Relaxed structures from a DFT study of Fe on Si's site at the Lomer edge dislocation in Si (Fd-3m)

They can include metastable forms and reference structures, such as a clean host or a free molecule. Learned potentials proposed many of the starting structures, and made any amorphous part.

The defect in the dipole's cell (FeSi559, net moment 4 μB), relaxed in r2SCAN:
560
Lattice="19.118 -19.3038 -1.9265 19.1181 19.3038 1.9234 0 0 15.3992" pbc="T T T"
Si 19.183 -17.249 -0.003
Si 21.202 -15.868 -0.003
Si 17.373 -15.842 -0.003
Si 15.882 -11.679 -0.003
Si 19.616 -11.744 -0.004
Si 23.461 -11.738 -0.004
Si 12.125 -11.535 0.012
Si 21.542 -10.352 -0.004
Si 25.445 -10.376 -0.003
Si 10.197 -10.272 0.006
Si 14.051 -10.279 0.004
Si 17.774 -10.32 -0.003
Si 8.273 -6.465 -0.001
Si 12.115 -6.464 -0.002
Si 15.826 -6.303 -0.002
Si 19.53 -6.194 -0.002
Si 23.393 -6.175 -0.003
Si 27.35 -6.043 -0.002
Si 31.274 -6.039 -0.003
Si 10.194 -5.231 -0.001
Si 6.49 -5.016 -0.002
Si 13.898 -5.015 -0.002
Si 17.58 -4.812 -0.002
Si 21.396 -4.808 -0.002
Si 25.286 -4.752 -0.001
Si 33.331 -4.737 -0.004
Si 29.312 -4.579 -0.002
Si 9.002 -1.236 -0.002
Si 11.385 -1.236 -0.002
Si 5.4 -0.759 -0.002
Si 14.986 -0.758 -0.004
Si 1.523 -0.703 -0.004
Si 18.863 -0.704 -0.005
Si 22.739 -0.663 -0.009
Si 35.88 -0.654 -0.011
Si 26.648 -0.608 0.026
Si 31.94 -0.504 -0.018
Si 18.84 -18.592 1.923
Si 17.569 -14.486 1.922
Si 21.386 -14.497 1.922
Si 19.522 -13.109 1.922
Si 23.389 -13.139 1.922
Si 15.819 -12.99 1.923
Si 10.195 -8.995 1.929
Si 14.051 -8.996 1.927
Si 17.778 -8.982 1.923
Si 21.545 -8.961 1.922
Si 25.446 -8.941 1.922
Si 29.313 -8.933 1.922
Si 8.261 -7.735 1.926
Si 12.128 -7.734 1.926
Si 15.895 -7.612 1.925
Si 19.625 -7.563 1.922
Si 23.465 -7.578 1.922
Si 27.375 -7.492 1.922
Si 10.193 -3.984 1.923
Si 6.58 -3.713 1.922
Si 13.807 -3.712 1.922
Si 17.393 -3.453 1.921
Si 21.22 -3.433 1.92
Si 25.153 -3.367 1.933
Si 33.447 -3.329 1.914
Si 29.311 -3.12 1.925
Si 8.504 -2.47 1.923
Si 11.882 -2.47 1.923
Si 4.98 -2.093 1.923
Si 15.406 -2.091 1.922
Si 19.205 -2.048 1.921
Si 23.064 -2.019 1.921
Si 35.554 -2.011 1.916
Si 27.051 -1.938 1.946
Si 31.549 -1.872 1.911
Si 7.934 1.897 1.923
Si 12.454 1.898 1.923
Si 3.927 2.023 1.924
Si 16.461 2.024 1.923
Si 20.321 2.054 1.922
Si 24.117 2.093 1.924
Si 34.502 2.103 1.921
Si 27.623 2.481 1.937
Si 30.993 2.468 1.932
Si 10.194 3.11 1.923
Si 6.036 3.342 1.923
Si 14.352 3.343 1.923
Si 18.304 3.437 1.923
Si 22.132 3.458 1.922
Si 25.705 3.723 1.926
Si 32.907 3.729 1.917
Si 8.256 7.479 1.923
Si 12.135 7.48 1.923
Si 16.047 7.568 1.922
Si 19.894 7.561 1.92
Si 23.631 7.622 1.919
Si 27.402 7.749 1.919
Si 10.195 8.921 1.923
Si 14.063 8.931 1.923
Si 17.966 8.954 1.922
Si 21.738 8.984 1.92
Si 25.473 9.008 1.919
Si 23.683 12.997 1.92
Si 16.108 13.139 1.923
Si 19.975 13.111 1.923
Si 18.109 14.5 1.923
Si 21.927 14.489 1.922
Si 29.316 3.99 1.968
Si 19.19 -17.249 3.848
Si 21.207 -15.867 3.847
Si 17.381 -15.842 3.848
Si 15.888 -11.678 3.849
Si 19.619 -11.743 3.847
Si 23.463 -11.737 3.847
Si 12.126 -11.546 3.849
Si 21.544 -10.352 3.846
Si 25.446 -10.376 3.847
Si 10.194 -10.282 3.849
Si 14.049 -10.284 3.849
Si 17.778 -10.317 3.849
Si 8.27 -6.459 3.849
Si 12.117 -6.457 3.848
Si 15.828 -6.298 3.848
Si 19.53 -6.193 3.847
Si 27.349 -6.045 3.848
Si 31.275 -6.041 3.847
Si 10.193 -5.228 3.849
Si 6.487 -5.012 3.848
Si 13.9 -5.011 3.848
Si 17.582 -4.808 3.847
Si 21.396 -4.807 3.846
Si 33.331 -4.735 3.841
Si 29.313 -4.582 3.848
Si 9.002 -1.238 3.848
Si 11.385 -1.238 3.849
Si 5.405 -0.762 3.849
Si 14.981 -0.76 3.848
Si 1.532 -0.708 3.849
Si 18.855 -0.707 3.848
Si 22.727 -0.669 3.849
Si 35.894 -0.664 3.846
Si 26.665 -0.556 3.849
Si 7.541 0.548 3.849
Si 12.845 0.549 3.848
Si 3.596 0.67 3.849
Si 16.791 0.671 3.848
Si 20.665 0.712 3.848
Si 34.087 0.769 3.847
Si 10.195 4.571 3.848
Si 6.165 4.739 3.848
Si 14.225 4.74 3.849
Si 18.121 4.808 3.848
Si 21.938 4.817 3.847
Si 25.615 5.029 3.849
Si 33.01 5.026 3.845
Si 8.23 6.032 3.848
Si 12.159 6.033 3.849
Si 16.117 6.167 3.848
Si 19.985 6.197 3.848
Si 23.687 6.314 3.848
Si 27.396 6.481 3.848
Si 17.96 10.347 3.847
Si 21.73 10.322 3.846
Si 25.463 10.297 3.844
Si 14.061 10.366 3.848
Si 16.039 11.733 3.847
Si 19.882 11.742 3.847
Si 23.618 11.684 3.846
Si 12.132 11.815 3.848
Si 22.111 15.848 3.846
Si 18.28 15.876 3.845
Si 20.299 17.255 3.845
Si 23.389 -6.181 3.851
Si 25.281 -4.76 3.854
Si 31.957 -0.55 3.85
Si 24.536 0.762 3.851
Si 28.121 1.235 3.852
Si 30.503 1.237 3.855
Si 29.313 5.245 3.872
Si 31.232 6.48 3.85
Si 18.84 -18.592 5.773
Si 17.569 -14.486 5.774
Si 21.386 -14.497 5.773
Si 19.522 -13.109 5.773
Si 23.389 -13.139 5.773
Si 15.819 -12.99 5.774
Si 10.194 -8.994 5.768
Si 14.051 -8.995 5.77
Si 17.779 -8.981 5.774
Si 21.542 -8.965 5.773
Si 25.446 -8.942 5.773
Si 29.314 -8.933 5.773
Si 8.261 -7.734 5.772
Si 12.128 -7.733 5.771
Si 15.895 -7.611 5.772
Si 19.625 -7.561 5.773
Si 23.461 -7.584 5.773
Si 27.375 -7.493 5.773
Si 10.193 -3.984 5.774
Si 6.581 -3.714 5.775
Si 13.806 -3.713 5.774
Si 17.391 -3.454 5.773
Si 21.217 -3.438 5.772
Si 25.161 -3.352 5.772
Si 33.46 -3.346 5.772
Si 29.312 -3.12 5.772
Si 8.504 -2.471 5.774
Si 11.883 -2.47 5.774
Si 4.982 -2.094 5.775
Si 15.405 -2.092 5.774
Si 19.202 -2.05 5.773
Si 23.059 -2.025 5.773
Si 35.562 -2.019 5.772
Si 27.057 -1.906 5.772
Si 31.564 -1.904 5.772
Si 7.935 1.897 5.774
Si 12.452 1.898 5.774
Si 3.931 2.023 5.774
Si 16.457 2.024 5.773
Si 20.315 2.055 5.773
Si 24.111 2.099 5.773
Si 34.513 2.101 5.771
Si 27.622 2.472 5.772
Si 31.002 2.477 5.773
Si 10.194 3.11 5.774
Si 6.039 3.343 5.774
Si 14.349 3.343 5.774
Si 18.298 3.439 5.774
Si 22.125 3.461 5.773
Si 25.706 3.724 5.773
Si 32.919 3.727 5.772
Si 29.311 3.986 5.772
Si 8.256 7.479 5.774
Si 12.134 7.48 5.774
Si 16.043 7.569 5.774
Si 19.886 7.565 5.774
Si 23.618 7.628 5.773
Si 27.381 7.757 5.773
Si 10.195 8.921 5.774
Si 14.061 8.932 5.774
Si 17.96 8.958 5.774
Si 21.728 8.989 5.773
Si 25.458 9.019 5.773
Si 23.682 12.998 5.771
Si 16.108 13.14 5.77
Si 19.974 13.112 5.772
Si 18.108 14.502 5.771
Si 21.926 14.491 5.772
Si 19.183 -17.249 7.699
Si 21.202 -15.867 7.698
Si 17.373 -15.842 7.699
Si 15.882 -11.679 7.7
Si 19.615 -11.744 7.7
Si 23.461 -11.738 7.698
Si 12.124 -11.534 7.685
Si 21.541 -10.353 7.699
Si 25.444 -10.376 7.698
Si 10.197 -10.271 7.692
Si 14.05 -10.279 7.693
Si 17.774 -10.319 7.699
Si 8.273 -6.464 7.7
Si 12.115 -6.463 7.699
Si 15.826 -6.302 7.699
Si 19.53 -6.192 7.699
Si 23.389 -6.18 7.694
Si 27.349 -6.045 7.696
Si 31.275 -6.041 7.697
Si 10.193 -5.23 7.699
Si 6.489 -5.015 7.7
Si 13.898 -5.014 7.699
Si 17.58 -4.81 7.699
Si 21.396 -4.807 7.699
Si 25.281 -4.759 7.69
Si 33.33 -4.734 7.704
Si 29.312 -4.582 7.696
Si 9.002 -1.238 7.699
Si 11.385 -1.237 7.699
Si 5.405 -0.761 7.7
Si 14.981 -0.759 7.699
Si 1.532 -0.707 7.7
Si 18.855 -0.707 7.699
Si 22.727 -0.669 7.697
Si 35.894 -0.664 7.697
Si 26.665 -0.556 7.695
Si 31.957 -0.55 7.694
Si 7.541 0.548 7.699
Si 12.845 0.549 7.699
Si 3.596 0.67 7.7
Si 16.791 0.672 7.698
Si 20.665 0.712 7.698
Si 24.536 0.762 7.695
Si 34.087 0.769 7.696
Si 28.121 1.235 7.692
Si 30.503 1.237 7.69
Si 10.195 4.571 7.699
Si 6.165 4.739 7.699
Si 14.225 4.74 7.699
Si 18.121 4.808 7.699
Si 21.938 4.817 7.7
Si 25.615 5.029 7.696
Si 33.01 5.026 7.699
Si 29.313 5.245 7.673
Si 8.23 6.032 7.699
Si 12.159 6.033 7.699
Si 16.117 6.167 7.699
Si 19.985 6.196 7.699
Si 23.687 6.314 7.698
Si 27.396 6.481 7.696
Si 31.232 6.48 7.694
Si 21.728 10.324 7.7
Si 25.461 10.298 7.701
Si 14.062 10.367 7.699
Si 17.958 10.351 7.7
Si 16.036 11.739 7.7
Si 19.88 11.745 7.7
Si 23.616 11.687 7.699
Si 12.133 11.815 7.699
Si 22.114 15.846 7.698
Si 18.286 15.87 7.698
Si 20.304 17.252 7.698
Si 18.824 -18.591 9.624
Si 17.556 -14.488 9.626
Si 21.377 -14.498 9.624
Si 19.514 -13.112 9.625
Si 23.384 -13.14 9.624
Si 15.812 -12.992 9.627
Si 10.196 -9.004 9.624
Si 14.048 -9.003 9.623
Si 17.778 -8.981 9.623
Si 21.545 -8.96 9.622
Si 25.446 -8.94 9.622
Si 29.313 -8.932 9.622
Si 8.264 -7.739 9.624
Si 12.126 -7.738 9.624
Si 15.892 -7.617 9.623
Si 19.625 -7.562 9.622
Si 23.465 -7.577 9.622
Si 27.375 -7.491 9.622
Si 10.193 -3.985 9.624
Si 6.581 -3.713 9.625
Si 13.806 -3.713 9.624
Si 17.393 -3.454 9.624
Si 21.22 -3.433 9.625
Si 25.153 -3.367 9.611
Si 33.446 -3.328 9.63
Si 29.311 -3.12 9.619
Si 8.504 -2.47 9.624
Si 11.882 -2.471 9.624
Si 4.98 -2.093 9.625
Si 15.406 -2.092 9.624
Si 19.204 -2.049 9.625
Si 23.064 -2.019 9.624
Si 35.554 -2.01 9.627
Si 27.051 -1.938 9.599
Si 31.548 -1.872 9.634
Si 7.934 1.897 9.624
Si 12.454 1.898 9.624
Si 3.927 2.023 9.625
Si 16.461 2.024 9.624
Si 20.321 2.055 9.624
Si 24.117 2.093 9.622
Si 34.502 2.104 9.622
Si 27.623 2.481 9.606
Si 30.993 2.468 9.614
Si 10.194 3.11 9.624
Si 6.036 3.342 9.624
Si 14.352 3.343 9.624
Si 18.304 3.437 9.624
Si 22.132 3.458 9.625
Si 25.705 3.723 9.619
Si 32.907 3.729 9.627
Si 29.316 3.99 9.577
Si 8.256 7.479 9.624
Si 12.136 7.48 9.624
Si 16.047 7.568 9.625
Si 19.894 7.562 9.626
Si 23.63 7.623 9.626
Si 27.401 7.75 9.624
Si 10.195 8.921 9.624
Si 14.064 8.931 9.625
Si 17.965 8.956 9.625
Si 21.737 8.985 9.625
Si 25.472 9.01 9.625
Si 23.682 12.998 9.626
Si 16.107 13.141 9.628
Si 19.973 13.114 9.625
Si 18.107 14.503 9.626
Si 21.926 14.491 9.625
Si 19.106 -17.236 11.548
Si 21.159 -15.867 11.547
Si 17.268 -15.833 11.548
Si 15.886 -11.676 11.548
Si 19.617 -11.742 11.547
Si 23.462 -11.737 11.547
Si 12.12 -11.553 11.548
Si 21.543 -10.351 11.547
Si 25.445 -10.375 11.547
Si 10.195 -10.286 11.548
Si 14.043 -10.288 11.548
Si 17.776 -10.317 11.548
Si 8.273 -6.465 11.549
Si 12.116 -6.463 11.548
Si 15.826 -6.304 11.548
Si 19.529 -6.194 11.547
Si 23.393 -6.175 11.547
Si 27.35 -6.043 11.547
Si 31.274 -6.039 11.547
Si 10.194 -5.231 11.549
Si 6.49 -5.016 11.549
Si 13.899 -5.015 11.548
Si 17.58 -4.812 11.548
Si 21.396 -4.808 11.547
Si 25.286 -4.752 11.545
Si 33.331 -4.737 11.548
Si 29.312 -4.578 11.547
Si 9.002 -1.236 11.549
Si 11.385 -1.236 11.549
Si 14.986 -0.758 11.549
Si 26.649 -0.608 11.518
Si 7.538 0.548 11.549
Si 12.849 0.548 11.549
Si 3.588 0.67 11.55
Si 16.798 0.671 11.548
Si 20.679 0.71 11.547
Si 24.565 0.754 11.541
Si 34.064 0.776 11.55
Si 28.125 1.147 11.455
Si 10.195 4.572 11.549
Si 6.161 4.74 11.549
Si 14.231 4.74 11.549
Si 25.657 5.035 11.537
Si 29.392 5.185 11.506
Si 8.229 6.031 11.549
Si 12.163 6.032 11.549
Si 27.465 6.449 11.541
Si 31.242 6.501 11.532
Si 17.961 10.348 11.549
Si 21.73 10.323 11.548
Si 14.061 10.367 11.549
Si 16.039 11.734 11.55
Si 19.883 11.743 11.549
Si 23.621 11.681 11.549
Si 12.132 11.816 11.549
Si 5.4 -0.76 11.551
Si 1.523 -0.702 11.553
Si 18.863 -0.705 11.551
Si 22.739 -0.663 11.554
Si 35.88 -0.654 11.554
Si 31.94 -0.504 11.563
Si 30.479 1.296 11.573
Si 18.135 4.807 11.55
Si 21.964 4.814 11.552
Si 32.997 5.031 11.555
Si 16.126 6.165 11.55
Si 20.002 6.192 11.551
Si 23.713 6.308 11.552
Si 25.466 10.292 11.551
Si 22.111 15.849 11.55
Si 18.28 15.876 11.552
Si 20.299 17.256 11.55
Si 18.824 -18.591 13.471
Si 17.556 -14.487 13.469
Si 21.378 -14.498 13.47
Si 19.514 -13.111 13.47
Si 23.384 -13.14 13.47
Si 15.812 -12.992 13.469
Si 10.196 -9.004 13.472
Si 14.048 -9.003 13.473
Si 17.779 -8.981 13.473
Si 21.545 -8.96 13.472
Si 25.446 -8.94 13.472
Si 29.313 -8.932 13.472
Si 8.264 -7.74 13.473
Si 12.126 -7.738 13.472
Si 15.892 -7.617 13.473
Si 19.625 -7.562 13.472
Si 23.465 -7.577 13.472
Si 27.375 -7.49 13.472
Si 10.194 -3.985 13.473
Si 6.582 -3.714 13.473
Si 13.806 -3.713 13.473
Si 17.393 -3.456 13.472
Si 21.219 -3.438 13.472
Si 25.164 -3.356 13.472
Si 33.453 -3.336 13.472
Si 29.315 -3.116 13.472
Si 8.505 -2.471 13.473
Si 11.883 -2.471 13.474
Si 4.981 -2.095 13.474
Si 15.406 -2.093 13.473
Si 19.205 -2.052 13.473
Si 23.063 -2.026 13.472
Si 35.558 -2.018 13.471
Si 27.062 -1.915 13.472
Si 31.56 -1.881 13.472
Si 7.925 1.899 13.473
Si 12.463 1.899 13.473
Si 3.897 2.027 13.474
Si 16.491 2.027 13.473
Si 20.398 2.062 13.472
Si 24.3 2.119 13.472
Si 34.323 2.144 13.471
Si 27.768 2.236 13.471
Si 30.521 2.734 13.473
Si 10.194 3.112 13.473
Si 6.021 3.343 13.473
Si 14.368 3.343 13.473
Si 18.348 3.437 13.473
Si 22.238 3.46 13.473
Si 25.951 3.767 13.472
Si 32.657 3.753 13.472
Fe 28.699 4.266 13.472
Si 8.256 7.479 13.473
Si 12.136 7.48 13.474
Si 16.047 7.569 13.473
Si 19.894 7.562 13.473
Si 23.63 7.626 13.472
Si 27.404 7.723 13.472
Si 10.195 8.921 13.473
Si 14.063 8.931 13.474
Si 17.965 8.955 13.474
Si 21.737 8.985 13.473
Si 25.482 8.999 13.472
Si 23.683 12.997 13.472
Si 16.108 13.139 13.474
Si 19.975 13.112 13.473
Si 18.109 14.5 13.473
Si 21.927 14.489 13.473
Si 7.538 0.548 15.398
Si 12.849 0.549 15.398
Si 3.588 0.67 15.398
Si 16.798 0.671 15.397
Si 20.679 0.71 15.397
Si 24.564 0.754 15.404
Si 34.064 0.776 15.393
Si 30.479 1.295 15.372
Si 10.195 4.572 15.398
Si 6.161 4.74 15.397
Si 14.231 4.74 15.398
Si 18.135 4.807 15.396
Si 21.965 4.813 15.394
Si 25.657 5.035 15.407
Si 32.998 5.031 15.389
Si 29.393 5.184 15.438
Si 8.229 6.031 15.397
Si 12.162 6.032 15.397
Si 16.126 6.165 15.397
Si 20.002 6.191 15.394
Si 23.713 6.308 15.392
Si 27.466 6.448 15.402
Si 31.242 6.501 15.411
Si 17.96 10.348 15.398
Si 21.73 10.322 15.397
Si 25.466 10.291 15.393
Si 14.061 10.367 15.398
Si 16.039 11.735 15.398
Si 19.882 11.743 15.398
Si 23.621 11.681 15.395
Si 12.132 11.816 15.398
Si 22.112 15.847 15.397
Si 18.283 15.872 15.398
Si 20.3 17.252 15.397
Si 28.125 1.147 15.488
